Relaxed point defects in Sr4Zr4O11 (Pm)

Each is one defect in a periodic cell, named by the atoms that it adds and removes. Nearby atoms may have rearranged, and its site needn't be the most stable one. Unless it was free, the lattice is the bulk crystal's, which may come from another functional.

One interstitial H atom (HO22Sr8Zr8), relaxed in r2SCAN with the lattice free:
39
Lattice="5.8062 0 5.8551 -5.806 8.2099 -0.0084 -11.6115 16.4199 11.6768" pbc="T T T"
O -1.356 2.405 1.126
O -4.229 6.419 1.483
Zr -0.081 2.061 2.778
Sr -3.032 8.189 2.936
O -1.722 5.846 4.053
O -4.606 9.96 4.427
Sr -0.183 4.1 5.534
O -2.529 8.21 5.577
Zr -2.989 6.119 5.695
Zr -2.948 10.17 5.695
H 2.385 4.1 5.791
Sr -0.026 8.181 5.871
O -7.156 10.569 6.961
O -7.156 14.051 6.961
O -4.229 9.991 7.329
O -10.039 14.648 7.324
Sr 2.863 4.1 8.507
O -0.494 8.206 8.515
Zr -0.088 6.141 8.625
Zr -5.894 10.269 8.616
O -5.447 12.31 8.7
Sr -8.838 16.431 8.775
O -1.722 10.564 9.9
O -7.531 13.986 9.905
O 1.178 6.468 10.282
O -10.434 18.152 10.266
Sr -5.952 12.31 11.337
O -8.334 16.41 11.415
Zr -2.989 10.291 11.541
Zr -8.753 14.45 11.534
Sr -5.832 16.439 11.709
O -12.968 22.215 12.803
O -10.039 18.182 13.17
Sr -2.954 12.31 14.307
O -6.3 16.414 14.354
Zr -5.887 14.35 14.463
O -11.257 20.52 14.61
O -7.531 18.844 15.752
O -4.606 14.66 16.121

Y in place of one Zr atom (O44Sr16YZr15, atomic moments summing to 0.4 μB), relaxed in r2SCAN:
76
Lattice="-11.6008 0 0.0013 -5.7916 8.2191 -5.8408 -5.7916 -8.2191 -5.8408" pbc="T T T"
O -21.576 -1.776 -10.227
O -15.764 -1.791 -10.218
O -21.549 1.793 -10.214
O -15.754 1.762 -10.215
O -12.058 -0.013 -9.16
O -17.827 0 -9.066
Zr -17.44 2.072 -8.958
Zr -17.441 -2.061 -8.945
Zr -11.637 -2.061 -8.949
Zr -11.641 2.05 -8.946
Sr -14.562 0.019 -8.775
Sr -8.765 0.014 -8.756
O -19.071 2.418 -7.789
O -19.064 -2.373 -7.675
O -13.273 -2.325 -7.686
O -13.301 2.339 -7.709
O -16.166 -1.749 -7.291
O -10.373 -1.739 -7.295
O -10.474 1.678 -7.314
O -16.188 1.776 -7.267
Sr -17.508 -4.117 -6.209
Sr -11.718 -4.094 -6.201
O -8.243 -0.068 -6.161
O -14.078 0.005 -6.17
Sr -17.467 4.107 -6.227
Sr -11.785 4.117 -6.218
Zr -14.526 -6.175 -6.023
Zr -8.734 -6.129 -6.016
Zr -14.531 -2.032 -6.024
Zr -8.721 -2.048 -6.02
Zr -14.528 2.043 -6.019
Y -8.726 2.041 -6.021
Zr -14.533 6.186 -6.011
Zr -8.706 6.237 -6.013
Sr -17.385 0.011 -5.858
Sr -11.59 -0.006 -5.832
O -12.868 -5.862 -4.811
O -7.098 -5.828 -4.788
O -12.915 -2.365 -4.751
O -12.883 2.358 -4.777
O -6.984 2.437 -4.758
O -7.122 5.769 -4.763
O -12.899 5.859 -4.764
O -7.109 -2.404 -4.746
O -15.775 -1.783 -4.384
O -9.998 -1.762 -4.382
O -15.74 1.789 -4.361
O -10.002 1.721 -4.268
Sr -14.519 -4.096 -3.285
Sr -8.715 -4.103 -3.214
O -12.081 -0.013 -3.166
O -6.209 -0.004 -3.243
Sr -14.516 4.104 -3.207
Sr -8.726 4.113 -3.157
Zr -11.646 -2.064 -3.101
Zr -5.841 -2.069 -3.108
Zr -11.64 2.056 -3.102
Zr -5.839 2.081 -3.112
O -11.215 -4.099 -3.025
O -5.425 -4.114 -2.981
O -11.244 4.111 -2.996
Sr -8.744 -0.009 -2.933
Sr -2.99 0.022 -2.928
O -5.414 4.123 -2.945
O -7.494 2.328 -1.864
O -13.287 -2.407 -1.81
O -7.463 -2.334 -1.83
O -13.302 2.347 -1.829
O -10.382 -1.764 -1.438
O -4.563 -1.768 -1.442
O -4.571 1.735 -1.434
O -10.403 1.782 -1.404
O -8.292 0 -0.337
O -2.501 -0.014 -0.286
Sr -11.596 0.026 -0.042
Sr -5.805 0.016 -0.027

One interstitial He atom (HeO44Sr16Zr16), relaxed in r2SCAN with the lattice free:
77
Lattice="11.6007 0 -0.0093 5.7875 8.2289 5.8494 5.7875 -8.2289 5.8494" pbc="T T T"
O 1.645 1.779 1.446
O 1.655 -1.772 1.457
O 7.45 -1.839 1.476
O 7.44 1.815 1.456
O 5.395 0.006 2.57
O 11.176 0.007 2.575
Zr 5.745 -2.061 2.745
Zr 11.558 -2.053 2.71
Zr 5.751 2.071 2.712
Zr 11.55 2.052 2.678
Sr 8.629 0.007 2.885
Sr 14.454 0.014 2.913
O 6.072 -4.099 3.105
O 4.057 -2.223 3.945
O 9.908 2.353 3.939
O 9.911 -2.322 3.962
O 4.108 2.295 3.963
O 7.024 -1.683 4.391
O 12.79 -1.732 4.393
O 7.018 1.781 4.391
O 12.798 1.823 4.377
Sr 11.306 4.13 5.226
Sr 11.439 -4.099 5.459
O 9.144 0.031 5.487
O 14.844 0.035 5.527
Sr 5.645 4.13 5.458
Zr 14.441 -6.171 5.64
Sr 5.691 -4.099 5.57
Zr 14.441 -2.027 5.64
Zr 14.448 2.091 5.647
Zr 14.448 6.168 5.647
Zr 8.662 -6.195 5.654
Zr 8.662 -2.004 5.654
Zr 8.656 2.054 5.661
Zr 8.656 6.205 5.661
Sr 5.745 0.04 5.79
Sr 11.609 0.044 5.807
O 10.305 -5.863 6.889
O 16.11 -5.91 6.854
O 10.305 -2.335 6.889
O 16.11 -2.289 6.854
O 10.326 2.418 6.885
O 16.123 2.357 6.875
O 10.326 5.841 6.885
O 16.123 5.902 6.875
He 12.601 4.13 6.957
O 13.227 -1.785 7.305
O 7.432 -1.749 7.296
O 7.442 1.802 7.306
O 13.238 1.869 7.326
O 11.182 0.024 8.42
O 16.963 0.023 8.424
Sr 8.664 -4.099 8.485
Sr 14.425 -4.099 8.465
O 17.706 -4.099 8.55
Zr 17.337 -2.022 8.527
Sr 8.695 4.13 8.466
Sr 14.469 4.13 8.533
Zr 11.538 -2.04 8.562
Zr 11.533 2.092 8.595
Zr 17.346 2.083 8.56
O 11.906 -4.099 8.685
Sr 14.416 0.023 8.735
O 17.749 4.13 8.673
Sr 20.242 0.016 8.762
O 9.896 -2.265 9.813
O 15.695 -2.322 9.789
O 9.845 2.254 9.794
O 15.699 2.352 9.811
O 12.805 -1.751 10.24
O 18.585 -1.792 10.227
O 12.811 1.713 10.24
O 18.577 1.762 10.242
O 14.931 -0.001 11.336
O 20.632 -0.005 11.377
Sr 11.532 -0.01 11.639
Sr 17.397 -0.013 11.657

One interstitial N atom (NO44Sr16Zr16, net moment 1 μB), relaxed in r2SCAN with the lattice free:
77
Lattice="11.5959 0 0.0011 5.7903 8.2471 5.8376 5.7903 -8.2471 5.8377" pbc="T T T"
O 1.637 -1.765 1.468
O 7.393 -1.679 1.477
O 1.618 1.804 1.452
O 7.426 1.823 1.465
O 5.339 -0.008 2.629
O 11.158 0.006 2.584
Zr 5.76 -2.07 2.724
Zr 11.544 -2.064 2.717
Zr 5.742 2.058 2.729
Zr 11.548 2.073 2.739
Sr 8.636 0 2.897
Sr 14.411 0.042 2.912
O 4.116 -2.441 4.014
O 9.901 -2.348 3.971
O 4.096 2.286 3.963
O 9.91 2.345 3.997
O 6.994 -1.775 4.406
O 12.813 -1.822 4.405
O 12.803 1.646 4.36
O 7.014 1.765 4.389
Sr 5.693 -4.128 5.451
Sr 11.417 -4.128 5.451
O 14.905 -0.056 5.541
O 9.091 -0.009 5.502
Sr 5.628 4.12 5.478
Sr 11.471 4.12 5.5
Zr 14.489 -6.278 5.655
Zr 8.646 -6.197 5.652
Zr 8.646 -2.058 5.652
Zr 14.489 -1.978 5.655
Zr 8.658 2.038 5.661
Zr 14.404 2.133 5.654
N 14.033 4.12 5.698
Zr 14.404 6.106 5.654
Zr 8.658 6.202 5.661
Sr 5.791 0.043 5.802
Sr 11.587 -0.023 5.816
Sr 5.791 8.196 5.802
O 10.3 -5.896 6.885
O 16.064 -5.791 6.926
O 16.064 -2.464 6.926
O 10.3 -2.359 6.885
O 16.125 2.312 6.886
O 10.281 2.368 6.914
O 10.281 5.871 6.914
O 16.125 5.927 6.886
O 7.408 -1.812 7.29
O 13.217 -1.831 7.303
O 13.183 1.671 7.315
O 7.427 1.757 7.306
O 16.948 -0.014 8.421
Sr 8.658 4.12 8.423
Sr 14.488 4.12 8.413
Sr 8.679 -4.128 8.514
Sr 14.45 -4.128 8.501
O 11.129 0 8.466
Zr 11.533 -2.066 8.567
Zr 17.338 -2.081 8.576
Zr 11.55 2.062 8.561
Zr 17.334 2.056 8.554
O 11.975 4.12 8.617
O 17.722 4.12 8.645
O 11.895 -4.128 8.691
O 17.771 -4.128 8.743
Sr 14.426 -0.008 8.734
Sr 20.201 -0.05 8.749
O 15.7 -2.353 9.834
O 9.886 -2.294 9.801
O 15.691 2.34 9.809
O 9.906 2.433 9.852
O 12.805 -1.773 10.227
O 18.593 -1.654 10.198
O 12.784 1.767 10.243
O 18.603 1.814 10.243
O 14.882 0.001 11.339
O 20.695 0.048 11.379
Sr 17.378 0.015 11.653

One interstitial Cl atom (ClO44Sr16Zr16), relaxed in r2SCAN with the lattice free:
77
Lattice="11.6741 0 0.0118 5.8348 8.3067 5.8211 5.8348 -8.3067 5.8212" pbc="T T T"
O 3.013 -0.025 0.148
O 8.928 0.158 0.361
O 5.988 0.007 2.267
O 11.767 -0.007 2.28
Zr 5.854 -2.064 2.653
Zr 11.658 -2.081 2.662
Sr 2.76 -0.081 2.666
Zr 5.804 2.085 2.696
Zr 11.716 2.081 2.7
Sr 8.597 0.099 2.812
O 5.802 -4.154 2.981
O 11.511 -4.154 3.035
O 5.571 4.153 3.112
O 11.764 4.153 3.15
O 10.025 -1.74 3.941
O 4.199 -1.842 3.974
O 4.23 1.533 4.004
O 10.047 1.846 3.969
O 12.963 -1.857 4.35
O 7.122 -1.782 4.305
O 12.993 1.564 4.336
O 7.124 1.833 4.328
Cl 14.581 4.153 4.97
Zr 8.742 -6.284 5.545
Zr 8.742 -2.023 5.545
Zr 14.584 -6.118 5.612
Sr 5.926 -4.154 5.559
Sr 11.748 -4.154 5.593
Zr 14.584 -2.189 5.612
Sr 5.735 -0.055 5.562
Sr 11.471 -0.063 5.564
Zr 14.594 1.722 5.643
Zr 8.747 2.105 5.592
Sr 5.956 4.153 5.642
Zr 8.747 6.201 5.591
Zr 14.594 6.584 5.643
Sr 11.715 4.153 5.688
O 8.848 0.024 5.97
O 14.763 -0.158 6.183
O 16.226 2.354 6.838
O 16.226 5.952 6.838
O 10.382 -5.97 6.85
O 16.246 -5.852 6.912
O 16.246 -2.455 6.912
O 10.383 -2.338 6.85
O 10.389 2.344 6.87
O 10.389 5.962 6.87
O 7.477 -5.984 7.18
O 13.291 -5.85 7.239
O 13.291 -2.457 7.239
O 7.477 -2.323 7.18
O 7.489 2.39 7.23
O 13.334 2.359 7.184
O 7.489 5.916 7.23
O 13.334 5.947 7.184
Sr 8.92 -4.154 8.043
O 11.823 -0.008 8.088
O 17.602 0.007 8.101
Sr 14.809 -4.154 8.427
Sr 8.941 4.153 8.391
Sr 14.739 4.153 8.355
Zr 11.639 -2.086 8.517
Zr 17.551 -2.082 8.521
Sr 8.595 0.081 8.487
Zr 11.689 2.063 8.474
Zr 17.493 2.08 8.483
Sr 14.432 -0.099 8.633
O 15.882 -1.846 9.79
O 10.065 -1.533 9.825
O 15.86 1.739 9.762
O 10.034 1.842 9.795
O 12.959 -1.834 10.149
O 12.956 1.782 10.126
O 18.828 -1.564 10.158
O 18.798 1.856 10.171
Sr 11.57 0.054 11.383
Sr 17.306 0.063 11.385

One interstitial B atom (BO44Sr16Zr16, net moment 1 μB), relaxed in r2SCAN with the lattice free:
77
Lattice="11.602 0 -0.0006 5.7925 8.3085 5.8356 5.7925 -8.3085 5.8357" pbc="T T T"
O 7.428 -1.831 1.443
O 1.639 -1.9 1.47
O 1.591 1.615 1.488
O 7.475 1.771 1.474
O 5.375 -0.031 2.611
O 11.173 0.014 2.604
Zr 5.757 2.049 2.692
Zr 11.59 2.08 2.709
Zr 5.786 -2.101 2.763
Zr 11.55 -2.078 2.757
Sr 8.648 -0.053 2.917
Sr 2.848 -0.011 2.862
O 11.858 -4.158 2.97
O 9.885 -2.142 3.91
O 4.111 -2.432 4.024
O 4.124 2.352 3.972
O 9.949 2.467 4.028
O 12.859 -1.754 4.393
O 6.994 -1.585 4.351
O 12.836 1.797 4.399
O 7.033 1.936 4.399
Sr 5.648 4.15 5.414
Sr 5.634 -4.158 5.485
O 14.947 0.013 5.533
Sr 11.52 4.15 5.463
B 8.335 -4.158 5.647
Sr 11.342 -4.158 5.602
O 9.072 0.113 5.556
Zr 14.509 -6.383 5.661
Zr 8.628 -6.255 5.651
Zr 8.628 -2.061 5.651
Zr 14.509 -1.934 5.661
Zr 8.716 2.041 5.654
Zr 14.474 2.106 5.661
Zr 14.474 6.194 5.661
Zr 8.716 6.26 5.654
Sr 11.575 -0.023 5.8
Sr 5.87 0.099 5.823
Sr 5.87 8.201 5.823
O 10.405 -6.155 6.838
O 10.405 -2.162 6.838
O 16.057 -5.859 6.937
O 16.057 -2.457 6.937
O 16.139 2.384 6.871
O 10.28 2.485 6.942
O 10.28 5.815 6.942
O 16.139 5.916 6.871
O 13.268 -1.779 7.31
O 7.383 -1.623 7.323
O 13.22 1.823 7.279
O 7.432 1.892 7.306
Sr 14.477 -4.158 8.429
O 11.167 0.023 8.446
O 16.965 -0.022 8.439
Sr 8.68 -4.158 8.47
O 11.865 -4.158 8.482
Zr 11.549 -2.057 8.528
Zr 17.383 -2.088 8.545
Sr 8.656 4.15 8.476
O 17.792 -4.158 8.632
Zr 11.579 2.093 8.598
Zr 17.342 2.07 8.593
Sr 14.535 4.15 8.593
Sr 8.64 0.003 8.697
O 11.992 4.15 8.735
Sr 14.441 0.045 8.752
O 15.677 2.134 9.746
O 9.917 -2.36 9.808
O 15.741 -2.475 9.864
O 9.904 2.424 9.86
O 12.826 -1.944 10.235
O 18.628 -1.805 10.235
O 12.786 1.577 10.187
O 18.652 1.746 10.229
O 14.865 -0.121 11.392
O 20.739 -0.021 11.369
Sr 17.367 0.015 11.636

One interstitial Zn atom (O44Sr16ZnZr16), relaxed in r2SCAN with the lattice free:
77
Lattice="11.7229 0 0.1257 5.9159 8.2495 5.903 5.9159 -8.2495 5.9031" pbc="T T T"
O 8.497 0.089 0.239
O 3.049 -0.013 0.287
O 6.041 0.016 2.383
O 12.085 0.012 2.453
Zr 5.903 -2.081 2.73
Sr 8.728 0.005 2.749
Zr 11.751 -2.018 2.781
Sr 2.877 -0.074 2.773
Zr 11.782 2.032 2.828
Zr 5.856 2.078 2.788
O 11.654 4.125 3.115
O 5.774 -4.125 3.189
O 5.444 4.125 3.374
O 10.093 1.722 4.044
O 4.275 -1.794 4.073
O 4.283 1.554 4.111
O 10.205 -1.662 4.152
O 7.286 -1.742 4.315
O 7.209 1.888 4.447
O 13.047 -2.016 4.472
O 12.964 1.763 4.485
Zn 15.59 4.125 4.866
Zr 8.842 -6.271 5.643
Zr 8.842 -1.979 5.643
Sr 5.967 -4.125 5.725
Sr 11.838 -4.125 5.677
Sr 11.711 -0.075 5.728
Sr 5.789 -0.028 5.67
Zr 8.895 2.026 5.688
Sr 11.917 4.125 5.696
Zr 8.895 6.223 5.688
Zr 14.672 -6.117 5.789
Zr 14.672 -2.133 5.789
Zr 14.653 1.923 5.785
Zr 14.653 6.327 5.785
Sr 6.376 4.125 5.906
O 14.413 -0.089 6.142
O 8.965 0.013 6.19
O 10.524 2.307 7.022
O 10.524 5.942 7.022
O 16.294 -6.052 7.103
O 10.459 -5.924 7.059
O 10.459 -2.325 7.059
O 16.294 -2.198 7.103
O 7.459 -5.869 7.156
O 7.459 -2.38 7.156
O 16.272 1.823 7.201
O 16.272 6.426 7.201
O 7.611 2.405 7.316
O 13.405 2.511 7.332
O 13.405 5.738 7.332
O 7.611 5.844 7.316
O 13.363 -5.739 7.42
O 13.363 -2.511 7.42
Sr 8.899 -4.125 8.056
O 11.957 -0.017 8.286
O 18.001 -0.013 8.356
Sr 9.057 4.125 8.541
Sr 14.884 4.125 8.543
Sr 14.947 -4.125 8.611
Zr 11.819 2.08 8.633
Zr 11.772 -2.079 8.691
Zr 17.698 -2.032 8.731
Sr 14.644 -0.005 8.652
Sr 8.793 0.073 8.676
Zr 17.667 2.018 8.684
O 17.392 4.125 8.802
O 16.009 -1.722 9.947
O 10.199 -1.554 10.014
O 10.191 1.794 9.976
O 16.121 1.662 10.055
O 13.202 1.741 10.218
O 13.125 -1.889 10.35
O 18.88 -1.763 10.388
O 18.963 2.015 10.375
Sr 11.705 0.028 11.573
Sr 17.627 0.075 11.631

One interstitial Al atom (AlO44Sr16Zr16, net moment 1 μB), relaxed in r2SCAN with the lattice free:
77
Lattice="11.6429 -0.0201 0.0708 5.8346 8.2614 5.878 5.8632 -8.298 5.9009" pbc="T T T"
O 8.595 -0.018 0.237
O 1.631 1.821 1.452
O 5.718 -0.023 2.378
Sr 3.016 -0.091 2.643
Zr 5.847 -2.154 2.704
Sr 8.69 0.06 2.698
Zr 5.856 1.997 2.672
Zr 11.66 -2.063 2.814
O 11.25 -0.017 2.787
Zr 11.605 2.03 2.811
O 5.868 -4.174 3.146
O 5.943 4.014 3.417
O 7.565 -1.848 3.935
O 4.089 2.109 3.941
O 9.884 2.264 3.972
O 13.244 -1.703 4.171
Al 4.253 3.953 4.221
O 10.378 -2.332 4.409
O 4.579 -1.888 4.417
O 7.104 1.599 4.405
O 10.404 5.974 4.451
O 12.794 1.847 4.561
Zr 14.756 6.065 5.487
Zr 8.787 -6.305 5.64
Sr 11.644 -4.203 5.631
Zr 8.733 -2.028 5.597
Zr 8.753 1.991 5.644
Zr 14.57 -6.33 5.73
Sr 5.663 -4.059 5.671
Sr 11.682 -0.205 5.723
Sr 11.64 4.063 5.656
Zr 8.771 6.215 5.679
Zr 14.509 -2.136 5.752
Zr 14.488 2.015 5.809
O 9.143 -0.032 5.875
Sr 17.335 -0.022 5.866
Sr 17.475 -8.233 5.966
O 14.671 0.001 6.07
Sr 6.19 4.098 6.194
O 16.264 -6.126 6.948
O 7.076 -2.004 6.894
O 12.966 5.864 6.942
O 10.367 -5.841 7.027
O 16.258 2.177 7.008
O 10.385 2.301 6.99
O 7.215 6.451 7.04
O 12.939 -2.419 7.057
O 10.039 -2.303 7.29
O 7.466 1.938 7.33
O 16.006 5.942 7.253
O 13.34 -5.975 7.424
O 15.815 -2.327 7.378
O 13.335 2.413 7.396
O 10.024 5.911 7.367
Sr 8.378 -4.113 8
O 11.803 -0.017 8.173
Sr 8.803 -0.036 8.524
Sr 14.434 -0.075 8.647
O 17.122 -0.047 8.629
Zr 11.671 1.989 8.632
Sr 8.873 3.959 8.564
Sr 14.546 4.255 8.589
O 17.662 -4.198 8.671
Sr 14.465 -4.073 8.671
Zr 17.451 -2.102 8.674
Zr 17.452 1.998 8.728
Zr 11.472 -2.137 8.791
O 17.866 4.113 8.759
O 9.959 1.916 9.84
O 19.11 -1.824 9.904
O 15.788 2.368 9.904
O 13.31 -1.935 9.996
O 10.354 -1.112 10.153
O 12.994 1.62 10.272
O 18.687 1.781 10.402
Sr 17.716 -0.323 11.562
O 15.099 -0.042 11.703
